Relaxed surfaces of La3Zn3As3N2 (P21/m)

Miller indices refer to the conventional cell with roughly a = 8.1 Å, b = 12.1 Å, c = 9.3 Å, beta = 90.3°. A slab's termination, or an adsorbate's site, needn't be the most stable one. Unless it was free, the lattice is the bulk crystal's, which may come from another functional.

A (032) slab (48 As, 48 La, 32 N and 48 Zn atoms), relaxed in r2SCAN+rVV10:
176
Lattice="8.0838 0 0 -0.1148 36.8757 0 0 0 26.5156" pbc="T T F"
Zn 2.889 10.62 8.036
Zn 2.991 35.234 8.03
N 3.402 16.679 8.072
Zn 6.895 10.82 8.229
La 2.968 14.596 8.198
N 7.147 16.78 8.203
Zn 3.067 23.045 8.244
N 7.067 29.32 8.175
Zn 7.024 35.372 8.212
As 2.811 8.134 8.321
As 3.088 20.577 8.29
As 7.119 20.652 8.295
Zn 7.047 23.107 8.324
As 6.852 8.315 8.436
As 2.987 32.783 8.351
As 7.018 32.932 8.44
N 6.424 4.482 8.518
As 4.963 36.539 8.53
As 0.921 11.853 8.607
La 5.276 17.988 8.55
La 2.978 26.728 8.598
La 2.995 2.189 8.68
La 7.125 2.23 8.729
As 4.829 11.939 8.737
As 1.027 24.283 8.71
As 1.028 36.541 8.727
La 7.257 14.578 8.753
La 1.207 17.591 8.842
La 7.037 27.011 8.818
La 5.206 30.207 8.869
La 0.466 5.505 8.971
La 0.814 30.147 9.011
N 1.099 3.331 9.149
La 5.014 6.066 9.112
As 5.014 24.32 9.052
Zn 1.069 21.619 9.315
Zn 0.856 9.365 9.363
Zn 4.818 9.459 9.445
Zn 5.079 21.63 9.415
Zn 0.993 33.911 9.41
Zn 4.965 34.004 9.403
N 1.274 27.889 9.491
N 4.719 27.968 9.457
N 1.289 15.241 9.571
N 3.342 1.943 10.842
Zn 3.122 20.341 10.828
Zn 7.098 20.381 10.829
Zn 2.844 8.112 10.871
Zn 2.982 32.78 10.906
N 6.921 1.975 11.031
Zn 6.904 8.29 11.005
N 6.766 14.452 11.02
Zn 6.948 32.882 10.978
N 6.941 26.654 11.171
La 2.82 36.526 11.309
As 2.922 5.554 11.382
As 7.061 17.936 11.445
La 2.728 11.946 11.469
As 3.044 17.891 11.459
As 3.034 30.329 11.509
As 6.944 30.377 11.541
As 6.968 5.729 11.578
La 3.051 23.886 11.689
La 7.341 24.279 11.673
La 7.128 36.545 11.68
La 1.106 2.794 11.764
La 6.718 12.152 11.76
La 5.148 27.824 11.771
La 5.156 3.126 11.919
La 0.754 15.221 11.916
As 1.091 21.533 11.932
La 0.908 27.501 11.903
As 0.901 9.308 11.962
As 4.79 9.332 12.037
As 5.154 21.524 11.972
As 0.931 33.922 12.011
As 4.88 34.099 12.035
La 5.009 15.387 12.087
N 1.325 25.257 12.324
Zn 0.982 31.434 12.438
N 1.214 0.496 12.484
Zn 0.951 6.86 12.47
Zn 4.87 6.876 12.531
N 0.958 12.885 12.51
N 4.495 13.098 12.515
Zn 1.002 19.026 12.495
Zn 5.046 19.087 12.501
Zn 4.955 31.605 12.589
Zn 3.014 5.271 13.926
Zn 2.923 17.789 14.015
Zn 6.967 17.85 14.021
N 3.474 23.778 14.001
N 7.011 23.991 14.006
Zn 3.099 30 13.985
Zn 7.018 30.015 14.046
N 6.755 36.38 14.032
Zn 6.987 5.442 14.078
N 6.644 11.619 14.192
La 2.96 21.489 14.429
As 3.089 2.777 14.481
As 7.038 2.954 14.505
As 2.815 15.352 14.544
As 3.179 27.544 14.478
La 7.061 9.375 14.613
As 6.878 15.343 14.584
La 7.215 21.654 14.599
As 7.068 27.568 14.553
La 2.813 33.75 14.597
La 2.821 9.051 14.744
La 0.841 0.331 14.835
La 0.628 12.597 14.843
La 4.918 12.99 14.827
La 1.251 24.724 14.755
La 6.863 34.081 14.752
As 1.001 31.147 14.938
As 1.025 6.499 14.974
As 4.935 6.547 15.006
La 5.241 24.93 15.047
As 0.908 18.939 15.07
As 4.925 18.984 15.057
As 5.047 31.322 15.133
La 5.149 0.35 15.207
N 1.028 10.221 15.345
Zn 1.021 3.994 15.538
N 1.203 22.423 15.496
Zn 1.065 28.586 15.511
N 1.048 34.901 15.485
Zn 4.987 4.096 15.61
Zn 5.125 28.764 15.644
Zn 0.871 16.495 15.687
Zn 4.847 16.535 15.687
N 4.627 34.933 15.674
N 6.68 21.635 16.944
N 6.695 8.987 17.024
Zn 3.004 2.872 17.112
Zn 6.976 2.965 17.105
N 3.25 8.908 17.059
Zn 2.89 15.245 17.101
Zn 3.151 27.416 17.071
Zn 6.9 15.257 17.2
Zn 7.113 27.511 17.153
La 2.955 30.81 17.403
N 6.87 33.545 17.367
La 7.155 6.728 17.504
As 2.955 12.555 17.464
La 7.503 31.371 17.544
La 2.763 6.669 17.646
La 0.932 9.865 17.698
La 6.762 19.285 17.674
As 6.941 0.335 17.789
As 6.942 12.593 17.805
La 0.712 22.298 17.763
As 3.14 24.937 17.779
La 0.844 34.646 17.786
La 4.974 34.687 17.835
La 4.991 10.148 17.917
As 7.048 25.023 17.909
As 3.006 0.337 17.986
La 2.693 18.887 17.966
N 1.545 32.394 17.997
As 0.951 3.944 18.075
As 1.117 28.56 18.08
As 4.982 4.093 18.165
Zn 0.922 13.769 18.191
As 0.85 16.224 18.221
As 4.881 16.298 18.225
As 5.158 28.742 18.194
Zn 0.945 1.504 18.304
N 0.902 7.555 18.341
Zn 4.902 13.831 18.271
N 0.822 20.096 18.313
La 5.001 22.28 18.317
Zn 1.074 26.055 18.286
N 4.567 20.197 18.443
Zn 4.978 1.642 18.485
Zn 5.08 26.255 18.48

A (021) slab (36 As, 36 La, 24 N and 36 Zn atoms), relaxed in r2SCAN+rVV10:
132
Lattice="8.0838 0 0 -0.0765 22.1358 0 0 0 31.0393" pbc="T T F"
Zn 2.914 19.699 8.008
La 2.877 1.694 8.195
Zn 6.933 19.922 8.221
As 4.847 21.098 8.31
La 7.148 1.359 8.379
As 0.97 21.102 8.567
N 0.947 2.4 8.709
As 2.883 17.333 8.696
As 6.921 17.53 8.771
N 6.935 13.963 9.02
La 5.088 14.974 9.602
Zn 0.905 18.651 9.598
Zn 4.872 18.737 9.571
La 2.867 11.475 9.749
La 0.686 14.925 9.721
Zn 3.013 7.704 9.826
Zn 6.973 7.757 9.905
La 6.901 11.782 9.93
As 0.959 8.947 10.15
As 3.061 5.25 10.235
As 7.012 5.294 10.26
N 3.324 1.633 10.38
As 4.954 9.06 10.411
N 1.149 12.696 10.469
N 4.594 12.775 10.465
N 6.807 1.568 10.566
La 1.032 2.606 11.102
Zn 1.002 6.435 11.063
La 2.819 21.558 11.095
Zn 5.019 6.528 11.225
Zn 2.906 17.732 11.227
La 5.069 2.941 11.281
Zn 6.896 17.863 11.292
La 7.149 21.551 11.599
N 1.196 0.367 12.22
As 2.923 15.382 12.175
As 6.876 15.462 12.22
As 0.897 19.005 12.173
As 4.836 19.182 12.151
N 6.818 11.693 12.324
Zn 3.085 5.419 12.814
Zn 7.07 5.472 12.825
La 5.062 13.028 12.778
La 0.801 12.674 12.896
Zn 0.913 16.652 13.021
La 2.979 9.093 13.12
La 7.258 9.436 13.094
Zn 4.855 16.812 13.065
N 1.233 10.469 13.577
As 1.069 6.708 13.698
As 3.07 3.025 13.795
As 7.062 3.138 13.846
As 5.112 6.739 13.769
N 6.772 21.753 13.897
La 0.82 0.516 14.59
Zn 1.034 4.342 14.649
Zn 5.029 4.42 14.692
Zn 2.976 15.473 14.686
Zn 6.95 15.569 14.76
La 2.793 19.29 14.764
La 5.097 0.633 14.881
La 6.802 19.559 14.966
N 3.411 9.279 15.398
As 3.065 13.01 15.408
N 6.953 9.431 15.46
As 7.025 13.132 15.497
As 0.944 16.75 15.543
As 4.904 16.872 15.631
N 1.016 20.452 15.579
N 4.558 20.604 15.642
La 1.167 10.323 16.073
La 2.948 7.113 16.158
Zn 3.016 3.326 16.347
La 5.176 10.592 16.276
Zn 1.019 14.313 16.279
Zn 7.011 3.404 16.39
La 7.225 7.231 16.45
Zn 4.993 14.409 16.353
N 1.197 8.129 17.142
As 0.983 4.608 17.193
As 4.976 4.722 17.245
As 2.933 1.008 17.27
As 6.977 1.038 17.341
N 6.736 19.414 17.462
La 0.711 20.447 17.946
La 4.99 20.79 17.919
Zn 3.114 13.071 17.974
Zn 7.056 13.231 18.018
La 7.168 17.209 18.144
Zn 0.975 2.275 18.214
Zn 4.96 2.328 18.225
La 2.907 16.854 18.261
N 1.151 18.19 18.715
N 6.849 7.38 18.819
As 1.093 14.421 18.819
As 3.133 10.7 18.888
As 7.072 10.877 18.866
As 5.046 14.501 18.864
La 0.82 8.331 19.44
Zn 1.073 12.019 19.747
Zn 3.027 1.219 19.815
La 2.977 4.806 19.758
Zn 5.063 12.15 19.812
La 7.013 5.14 19.938
La 5.15 8.324 19.945
Zn 7.043 1.311 19.977
N 1.238 6.178 20.473
N 3.375 17.107 20.574
N 6.82 17.187 20.57
As 3.015 20.823 20.628
N 4.721 6.113 20.66
As 1.033 2.453 20.779
As 4.985 2.497 20.805
As 7.01 20.936 20.89
La 1.068 18.1 21.109
Zn 0.996 22.125 21.134
Zn 5.033 0.043 21.213
La 7.283 14.958 21.318
La 5.102 18.408 21.29
Zn 7.064 11.231 21.441
La 2.881 14.908 21.438
Zn 3.097 11.145 21.468
N 1.034 15.919 22.02
N 7.098 5.346 22.33
As 1.048 12.352 22.269
As 5.086 12.549 22.343
As 6.999 8.78 22.472
La 0.898 6.387 22.661
As 3.122 8.784 22.729
La 5.169 6.053 22.844
Zn 1.036 9.96 22.818
Zn 5.055 10.183 23.031
